Relaxed point defects in Sc2Ir3Si5 (C2/c)

Each is one defect in a periodic cell, named by the atoms that it adds and removes. Nearby atoms may have rearranged, and its site needn't be the most stable one. Unless it was free, the lattice is the bulk crystal's, which may come from another functional.

One interstitial H atom (HIr6Sc4Si10), relaxed in r2SCAN with the lattice free:
21
Lattice="-11.5516 0.0223 0.1483 -8.7362 0.0201 -4.8621 -28.8661 -5.4642 0.3733" pbc="T T T"
Ir -19.27 -1.488 -4.167
Si -24.748 -1.043 -3.962
Si -9.481 -0.016 -3.625
Sc -35.703 -4.028 -3.454
Si -32.58 -2.902 -3.365
Si -26.783 -2.439 -3.416
Ir -44.109 -5.406 -3.196
Sc -29.407 -3.984 -3.236
Si -17.299 -1.111 -3.081
Ir -22.81 -1.509 -2.787
H -24.002 -2.475 -2.086
Ir -26.46 -3.925 -1.595
Si -31.838 -4.299 -1.355
Sc -19.727 -1.422 -1.154
Si -16.637 -2.465 -1.06
Si -22.213 -2.962 -0.958
Ir -33.98 -5.389 -0.86
Sc -13.612 -1.395 -0.882
Si -39.727 -5.434 -0.759
Si -24.5 -4.301 -0.48
Ir -29.901 -3.926 -0.212
